Relaxed structures: amorphous Y54Hf34Ti12 oxide

A learned potential made each cell by melting and quenching, and DFT then relaxed it at 0 K.

A cell of the glass, with its volume free (Hf13O64Ti4Y20), relaxed in r2SCAN+rVV10:
101
Lattice="10.9719 0 0 0 10.9719 0 0 0 10.9719" pbc="T T T"
O 9.361 8.909 0.146
O 1.757 6.388 0.223
Hf 5.522 8.465 0.406
Hf 5.585 3.444 0.485
O 9.779 6.052 0.583
Ti 2.204 10.133 0.665
Y 8.805 3.901 0.91
Y 2.129 2.331 1.107
Ti 3.369 5.991 1.113
O 7.155 7.594 1.247
Y 9.082 10.947 1.289
Y 5.155 0.324 1.471
O 0.176 3.703 1.473
Y 0.165 7.905 1.462
O 3.499 4.213 1.839
O 4.741 6.963 1.828
O 3.001 0.425 1.876
O 6.881 4.303 1.934
O 0.403 1.078 2.024
O 5.152 2.366 2.23
O 1.938 9.115 2.201
O 8.989 2.307 2.411
O 7.204 0.361 2.541
O 10.143 9.583 2.541
O 2.333 6.434 2.678
O 5.296 9.418 2.667
Y 6.73 6.285 2.969
Ti 10.69 2.427 3.066
Y 7.011 2.395 3.526
Ti 3.856 3.415 3.528
O 2.499 2.233 3.597
O 10.776 7.13 3.569
Y 1.665 0.003 3.704
Y 3.693 7.979 3.667
O 7.758 8.171 3.896
O 10.96 4.057 4.115
Hf 6.81 10.014 4.107
Hf 1.184 5.837 4.313
Hf 9.74 8.762 4.344
O 10.95 1.453 4.648
O 5.366 3.56 4.626
O 2.804 4.518 4.621
O 8.086 5.366 4.558
O 5.217 6.493 4.594
O 8.646 10.562 4.935
O 5.888 0.761 5.004
O 3.019 9.512 4.981
O 0.392 9.659 5.048
O 8.358 2.563 5.258
O 2.566 6.86 5.474
Hf 9.447 4.267 5.564
O 5.997 9.008 5.693
O 2.436 0.668 5.916
Y 1.629 2.625 5.988
Y 7.265 7.123 5.962
O 0.197 5.475 6.088
Hf 4.041 5.602 6.085
O 9.357 7.805 6.092
Y 4.535 10.415 6.271
Hf 9.264 0.95 6.417
Y 5.783 2.535 6.636
Hf 1.494 9.921 6.637
O 3.759 3.619 6.729
O 10.424 2.752 6.994
O 8.756 5.3 7.22
O 5.795 6.159 7.195
Hf 10.357 6.718 7.474
O 0.095 0.167 7.554
O 7.784 2.048 7.643
O 0.632 8.373 7.737
O 8.519 10.55 7.78
O 3.095 9.603 7.948
O 5.238 0.809 7.961
O 2.196 2.03 8.175
O 3.505 5.908 8.164
O 5.733 3.898 8.618
Y 7.999 3.91 8.744
O 9.149 7.591 8.83
Y 3.429 3.732 8.893
O 0.616 5.926 8.907
Y 0.194 1.932 9.14
Y 10.113 9.623 9.1
Y 3.441 0.474 9.191
Y 7.274 0.57 9.242
Hf 5.459 6.079 9.185
Y 2.247 7.565 9.158
O 6.493 7.803 9.679
O 9.865 3.707 9.912
O 9.502 0.622 10.164
O 1.673 3.509 10.241
O 7.281 5.376 10.251
O 4.122 7.309 10.383
O 1.631 0.666 10.55
Hf 0.397 4.961 10.647
Hf 8.312 7.23 10.61
O 1.102 8.992 10.56
O 4.257 2.064 10.659
O 7.246 2.542 10.73
O 4.442 4.909 10.654
O 3.883 9.896 10.93
O 6.496 10.302 10.953

A cell of the glass, with its volume free (Hf12O64Ti5Y20), relaxed in r2SCAN+rVV10:
101
Lattice="11.0211 0 0 0 11.0211 0 0 0 11.0211" pbc="T T T"
O 8.099 6.933 0.01
O 2.414 5.786 0.232
O 8.403 9.868 0.292
Y 4.729 10.035 0.282
O 5.74 0.899 0.381
O 5.699 8.109 0.593
O 5.086 3.706 0.719
O 10.301 4.09 0.806
O 1.975 3.023 0.87
O 3.005 8.505 0.92
O 8.128 1.644 1.239
O 10.794 1.625 1.416
Y 4.143 6.691 1.431
O 0.528 9.986 1.496
O 3.055 10.903 1.524
Hf 6.215 2.377 1.705
O 7.709 4.064 1.689
Y 1.136 4.898 1.881
Y 7.531 8.003 1.904
Y 9.534 10.82 1.921
Hf 1.795 1.323 1.979
Hf 9.456 2.952 2.33
O 5.984 6.31 2.755
O 0.833 6.773 3.013
Y 2.194 9.212 2.999
O 2.962 5.154 3.094
O 8.604 6.364 3.083
O 9.119 9.098 3.064
O 6.322 0.857 3.236
Ti 7.287 5.111 3.308
O 2.972 2.161 3.391
O 0.067 3.673 3.36
O 5.997 3.439 3.505
O 3.602 7.58 3.49
O 9.301 1.237 3.663
O 0.968 0.261 3.793
O 6.324 8.962 3.763
O 8.646 3.806 4.101
Y 10.165 7.669 4.199
O 3.652 10.261 4.343
Y 4.035 3.809 4.442
Ti 2.217 6.429 4.39
Hf 5.532 10.605 4.526
Y 5.423 7.256 4.803
Y 7.374 2.134 4.856
O 1.43 8.118 4.979
O 6.626 5.37 5.141
Hf 10.441 0.418 5.175
Y 2.643 0.962 5.223
Hf 10.37 4.287 5.19
O 1.184 5.138 5.392
O 3.727 5.965 5.616
O 5.288 1.521 5.671
O 9.517 6.168 5.72
O 10.771 2.337 5.836
O 10.07 9.45 5.858
O 8.562 0.701 6.125
O 3.035 2.864 6.175
O 5.84 9.786 6.431
O 1.108 0.127 6.617
O 7.716 3.379 6.685
Y 1.067 8.918 6.95
Ti 6.718 4.876 6.968
Y 8.061 9.785 7.042
O 5.982 6.844 7.139
O 3.668 0.313 7.312
O 10.307 4.308 7.332
O 5.078 4.183 7.406
Ti 4.729 2.114 7.475
Y 1.482 3.721 7.461
O 3.522 8.321 7.539
Y 9.345 2.169 7.728
Hf 4.096 6.298 7.682
Hf 9.529 6.199 7.756
Ti 4.578 9.794 7.938
O 0.194 7.289 8.024
O 2.309 5.642 8.204
O 8.492 7.982 8.26
O 6.071 1.568 8.453
O 0.423 1.948 8.528
O 7.722 5.37 8.533
Hf 1.948 0.6 8.616
O 8.9 10.817 8.707
O 3.209 2.389 8.756
O 0.771 9.907 9.011
O 5.924 9.557 9.162
O 4.736 6.066 9.589
Y 6.556 7.362 9.559
O 3.338 10.232 9.588
O 1.123 4.11 9.714
O 10.127 5.793 9.684
Hf 1.043 6.214 9.718
O 9.141 2.575 9.876
Y 9.723 8.849 9.855
Y 7.582 0.727 10.221
Y 3.484 3.957 10.39
O 1.415 0.82 10.63
Hf 0.187 2.551 10.551
Y 8.514 4.786 10.691
O 0.579 7.934 10.694
Hf 1.663 9.654 10.935

A cell of the glass, with its volume free (Hf13O64Ti4Y20), relaxed in r2SCAN+rVV10:
101
Lattice="11.0017 0 0 0 11.0017 0 0 0 11.0017" pbc="T T T"
Ti 3.64 5.227 0.017
O 1.619 3.16 0.109
O 8.408 8.796 0.2
Y 3.334 1.576 0.404
Y 8.109 4.2 0.468
Y 0.179 6.808 0.736
O 9.818 2.779 0.763
O 5.571 8.616 0.984
O 8.014 0.431 1.059
O 0.607 8.968 1.3
O 7.02 5.78 1.645
O 4.076 5.323 1.727
O 9.635 5.436 1.678
Y 9.559 9.836 1.727
O 5.473 0.26 1.859
O 1.831 0.476 1.911
O 6.988 2.892 1.904
Y 0.351 3.742 1.916
O 1.359 5.572 1.988
O 3.223 8.261 2.033
O 3.644 2.552 2.475
Hf 7.015 1.078 2.802
Hf 1.835 9.553 2.826
Y 5.44 4.025 2.867
O 9.06 8.111 2.963
Hf 8.369 6.254 3.138
Y 5.1 9.189 3.075
O 8.93 0.215 3.316
Y 2.802 6.323 3.392
Hf 2.542 1.425 3.628
O 0.661 2.443 3.635
O 6.638 7.61 3.879
O 1.201 7.864 3.908
O 3.437 10.581 3.868
O 6.508 10.507 4.168
O 0.755 10.635 4.319
Hf 10.276 1.161 4.446
O 6.123 2.249 4.399
O 7.101 5.039 4.378
O 4.384 5.148 4.516
O 9.93 5.712 4.466
O 9.016 2.67 4.814
O 4.098 7.74 4.88
Y 8.195 9.149 4.908
O 1.548 5.338 5.119
Ti 0.235 6.868 5.226
Hf 5.811 6.475 5.348
O 2.721 2.337 5.46
Hf 7.272 3.457 5.745
O 10.094 8.276 5.661
O 9.566 10.776 5.765
Y 5.569 0.551 5.893
Y 10.717 4.008 5.902
Y 3.381 4.379 6.32
O 7.521 7.339 6.345
Hf 0.327 9.788 6.319
O 0.106 1.703 6.368
O 1.367 8.021 6.594
O 7.266 10.214 6.732
O 5.712 4.385 6.754
Hf 3.406 8.084 6.81
O 4.722 9.72 6.935
O 2.112 10.598 6.949
O 6.966 1.878 7.044
O 8.741 4.116 6.956
O 10.762 5.961 7.052
O 5.218 7.192 7.19
Hf 1.993 1.586 7.258
Y 8.935 0.888 7.493
O 4.136 1.638 7.497
O 2.983 6.156 7.451
Hf 6.463 8.687 7.688
O 1.554 3.561 7.936
Y 8.715 6.072 7.868
O 10.504 10.121 8.167
Y 1.233 6.656 8.57
Y 3.889 10.692 8.733
Y 5.722 2.796 8.813
O 8.086 8.082 8.802
O 2.777 8.606 8.906
O 10.3 2.126 9.07
O 2.053 0.999 9.297
O 8.133 10.853 9.321
O 5.494 9.043 9.475
Ti 0.61 3.365 9.581
Ti 9.277 9.275 9.57
O 7.804 5.523 9.772
O 10.809 8.074 9.769
O 0.033 5.062 9.878
O 5.087 1.02 10.008
O 7.577 2.557 9.967
Y 1.136 10.039 10.075
O 4.249 3.655 10.323
O 4.834 6.458 10.394
Hf 9.074 1.388 10.59
O 2.309 6.652 10.699
O 10.252 10.7 10.789
Y 6.894 7.163 10.864
Hf 3.811 8.228 10.902
O 3.251 10.181 10.92
Y 6.344 10.524 10.981

A cell of the glass, with its volume free (Hf12O64Ti5Y20), relaxed in r2SCAN+rVV10:
101
Lattice="11.1174 0 0 0 11.1174 0 0 0 11.1174" pbc="T T T"
O 0.054 4.68 0.171
Y 1.541 6.57 0.281
O 0.602 8.584 0.264
O 5.851 8.009 0.403
O 9.319 6.815 0.453
O 6.179 10.704 0.48
O 0.947 2.108 0.644
Hf 9.15 4.831 0.733
O 7.058 4.966 0.748
O 9.178 10.008 0.692
Hf 5.209 6.261 0.999
Ti 5.25 3.05 1.227
O 3.43 7.118 1.323
Y 2.204 0.31 1.606
O 4.006 1.766 1.631
Y 10.24 8.416 1.817
O 9.684 3.225 1.9
O 3.751 9.945 1.915
O 6.631 2.154 2.04
O 4.455 4.406 2.03
O 10.892 0.606 2.125
O 0.581 6.698 2.332
Ti 0.292 2.585 2.438
Y 5.511 0.109 2.545
O 1.422 4.03 2.656
O 8.305 8.138 2.873
O 5.733 6.694 2.956
O 1.689 1.562 3.448
Ti 7.478 6.645 3.419
Y 4.041 8.213 3.378
O 0.161 9.493 3.43
Y 8.261 2.624 3.517
O 8.493 5.108 3.48
Y 3.365 3.006 3.644
O 8.423 0.347 3.829
Hf 1.288 5.679 3.851
O 5.713 9.538 3.9
Hf 10.438 0.194 4.06
O 4.157 0.962 4.198
O 10.451 2.293 4.218
O 3.08 6.305 4.251
Y 7.73 9.468 4.631
O 2.637 9.153 5.025
O 4.851 3.803 5.185
O 7.567 7.099 5.174
O 1.986 4.165 5.25
O 0.254 6.826 5.251
Hf 0.61 8.929 5.333
Hf 2.927 0.148 5.499
O 7.785 3.228 5.545
O 0.857 11.095 5.494
O 9.826 9.743 5.575
Y 8.71 5.225 5.85
Hf 3.694 5.243 6.025
Y 0.53 2.484 6.217
O 4.745 6.927 6.338
O 5.786 1.161 6.642
O 2.461 1.657 6.747
Hf 6.142 3.095 6.677
O 7.239 9.552 6.743
O 10.599 4.416 6.868
O 9.833 1.396 7.034
O 7.006 5.152 7.242
O 3.653 10.418 7.18
O 2.356 6.073 7.302
Hf 0.378 6.255 7.295
Y 6.67 7.431 7.286
O 0.906 8.491 7.337
O 9.436 6.732 7.408
Y 3.325 8.181 7.472
Y 9.341 10.489 7.671
O 4.465 4.114 7.806
Hf 5.736 10.624 7.78
O 7.094 2.816 8.514
Y 9.33 2.892 8.503
O 5.251 8.744 8.514
Y 2.629 0.792 8.834
O 0.426 2.767 8.949
O 7.46 10.781 9.008
O 0.185 10.912 8.995
O 0.318 6.78 9.273
O 9.651 8.878 9.305
O 4.772 0.304 9.396
Hf 9.38 6.889 9.447
O 7.389 7.093 9.361
Ti 3.847 4.121 9.543
Y 6.746 4.86 9.477
Hf 0.78 9.044 9.481
O 2.67 8.268 9.557
O 8.953 4.785 9.811
O 2.902 2.587 9.982
O 2.287 4.948 10.038
O 4.79 5.612 10.208
Y 6.73 1.288 10.283
O 8.905 1.82 10.363
Ti 1.154 3.446 10.415
O 5.374 3.148 10.507
O 2.209 10.681 10.647
Y 7.546 9.16 10.718
Y 4.216 9.411 10.797
Y 10.383 0.496 11.057

A cell of the glass, with its volume free (Hf13O64Ti4Y20), relaxed in r2SCAN+rVV10:
101
Lattice="11.0896 0 0 0 11.0896 0 0 0 11.0896" pbc="T T T"
Hf 3.926 1.405 0.051
O 0.524 8.299 0.071
O 7.713 5.025 0.162
O 6.818 0.854 0.272
O 2.739 3.081 0.328
O 10.534 0.855 0.432
Hf 1.284 6.307 0.548
Hf 7.292 6.999 0.607
Hf 9.555 4.817 0.932
O 2.754 7.933 0.916
O 0.587 4.301 1.205
Y 8.574 1.729 1.305
O 5.508 6.535 1.312
Y 5.888 10.203 1.444
O 1.974 10.516 1.538
O 2.924 5.489 1.667
O 7.736 8.854 1.935
O 4.609 1.381 1.964
O 8.8 6.441 1.971
Hf 0.229 0.294 2.093
Ti 2.416 3.859 2.052
O 9.216 3.526 2.436
Hf 1.741 8.644 2.484
O 0.407 7.002 2.602
O 10.848 9.498 2.635
O 1.429 1.837 2.739
Hf 9.342 8.143 2.842
O 7.127 1.064 2.947
O 4.268 9.74 2.943
O 9.872 1.09 3.157
O 3.945 3.676 3.185
Y 4.829 5.836 3.245
Y 3.167 0.528 3.389
Hf 5.766 2.502 3.483
O 6.507 4.362 3.556
Y 10.824 3.08 3.838
O 1.56 4.348 3.786
O 2.704 7.268 3.818
O 1.996 9.895 4.24
O 5.528 7.682 4.427
Hf 0.933 6.163 4.534
O 8.787 8.194 4.683
Hf 3.911 8.724 4.671
O 4.339 1.735 4.797
Y 8.543 0.879 4.89
O 10.229 5.244 4.961
O 6.838 2.37 5.25
Y 3.066 3.627 5.426
Y 7.839 4.308 5.453
O 9.497 2.751 5.565
O 4.559 5.311 5.597
O 0.302 7.686 5.645
Y 6.973 8.777 5.801
O 4.777 10.177 5.833
O 1.285 2.344 5.962
Y 0.847 9.697 6.112
O 10.205 10.893 6.071
O 7.235 6.413 6.237
O 1.628 5.245 6.303
O 7.371 10.914 6.356
O 2.942 8.293 6.487
Y 5.565 1.221 6.595
Y 9.518 6.892 6.603
Ti 5.576 5.842 7.004
Y 10.902 3.744 7.081
O 3.635 2.547 7.416
O 6.277 4.246 7.447
O 2.343 10.762 7.42
O 9.089 4.818 7.609
O 5.668 8.271 7.643
O 8.529 8.573 7.585
Hf 4.059 9.582 7.711
Hf 1.842 1.572 7.792
Y 2.121 6.726 7.887
Y 9.359 11.06 8.056
O 4.198 5.878 8.329
O 11.055 7.027 8.298
O 10.909 1.706 8.352
O 5.153 0.054 8.452
O 7.559 1.896 8.569
O 1.503 3.563 8.696
O 10.947 9.68 9.01
Hf 7.159 8.453 9.078
Y 3.604 3.946 9.212
Y 7.729 4.175 9.197
O 3.119 8.513 9.168
O 7.649 10.429 9.354
Ti 6.545 0.799 9.547
O 6.569 6.524 9.605
Ti 10.454 8.002 9.752
O 2.19 1.053 9.89
O 5.123 2.427 9.956
O 2.429 5.875 10.081
O 8.716 7.96 10.363
Y 1.973 9.9 10.431
Y 0.485 2.612 10.469
Y 4.349 7.16 10.552
O 9.417 3.215 10.698
O 10.583 6.051 10.734
O 6.075 8.658 10.873
O 4.164 10.558 11.03

A cell of the glass, with its volume free (Hf12O64Ti5Y20), relaxed in r2SCAN+rVV10:
101
Lattice="10.8784 0 0 0 10.8784 0 0 0 10.8784" pbc="T T T"
Y 9.56 1.832 0.029
O 6.07 9.175 0.007
O 2.978 2.253 0.088
O 2.864 5.054 0.234
Y 0.537 9.815 0.218
Ti 3.819 3.572 0.984
O 7.979 2.821 1.077
O 8.037 10.867 1.092
O 10.866 3.26 1.329
Hf 3.258 6.889 1.264
O 2.466 10.806 1.33
Hf 1.421 1.778 1.504
O 10.599 0.569 1.619
O 1.231 6.09 1.731
O 7.935 8.113 1.736
O 10.539 8.651 1.765
O 5.08 0.091 1.911
Hf 6.687 1.454 1.9
O 7.11 5.449 1.903
O 5.282 2.973 1.96
O 4.505 8.397 2.1
Hf 6.394 9.269 2.144
O 2.557 3.354 2.357
O 4.269 5.502 2.64
O 9.653 5.866 2.927
Ti 7.978 6.799 2.968
Y 9.399 3.457 3.06
Hf 0.302 7.385 3.092
Y 9.562 10.295 3.137
Hf 3.453 0.243 3.223
O 2.485 7.4 3.245
Hf 5.982 4.416 3.274
O 7.201 10.756 3.448
O 1.712 1.205 3.491
O 7.242 2.739 3.49
Y 2.285 5.031 3.782
O 6.347 7.983 3.808
O 9.624 1.465 4.147
Hf 4.274 7.916 4.134
O 0.472 9.182 4.122
O 4.522 1.542 4.215
O 8.996 7.862 4.308
O 7.389 5.478 4.446
O 3.58 9.726 4.565
O 10.799 4.005 4.663
O 5.196 4.123 5.086
O 0.706 6.608 5.155
Y 7.481 1.398 5.26
Y 0.668 1.907 5.315
Y 9.474 5.804 5.395
O 3.671 6.432 5.467
O 2.368 3.726 5.578
Hf 4.089 2.6 5.875
Y 7.501 8.619 5.899
Ti 0.746 8.906 5.892
O 5.17 8.535 6.128
O 8.221 3.389 6.2
O 8.4 10.566 6.196
O 0.558 10.657 6.19
O 2.661 1.312 6.599
O 5.609 1.233 6.681
Y 6.543 4.936 6.655
O 2.419 8.62 6.791
Y 1.35 5.138 6.936
O 7.96 6.695 6.862
Ti 3.968 7.382 7.006
O 10.182 8.482 6.989
Y 3.972 10.423 6.987
O 10.71 2.087 7.535
O 10.122 5.17 7.492
O 4.523 3.559 7.647
Y 9.944 10.716 7.77
O 5.292 6.357 7.933
Hf 9.217 3.421 7.976
O 2.634 6.497 8.095
O 7.198 9.049 8.446
O 7.256 3.873 8.548
Y 2.003 1.866 8.748
Y 9.282 7.376 8.675
O 4.122 8.699 8.7
Y 5.816 2.127 8.797
O 3.923 0.682 8.899
O 1.75 4.055 8.864
O 1.26 9.761 8.897
O 8.354 1.196 8.991
Ti 2 8.151 9.032
Y 3.907 5.007 9.18
Hf 5.94 7.676 9.457
O 0.48 7.053 9.553
O 9.489 9.625 9.776
O 9.556 3.972 9.947
O 7.602 6.614 9.861
Hf 7.584 10.369 10.019
O 0.683 1.173 10.291
O 5.235 3.772 10.4
O 6.102 0.914 10.573
Y 7.319 4.609 10.714
Y 0.62 4.984 10.718
O 4.755 6.662 10.691
Y 4.132 10.445 10.747
O 2.474 8.354 10.855
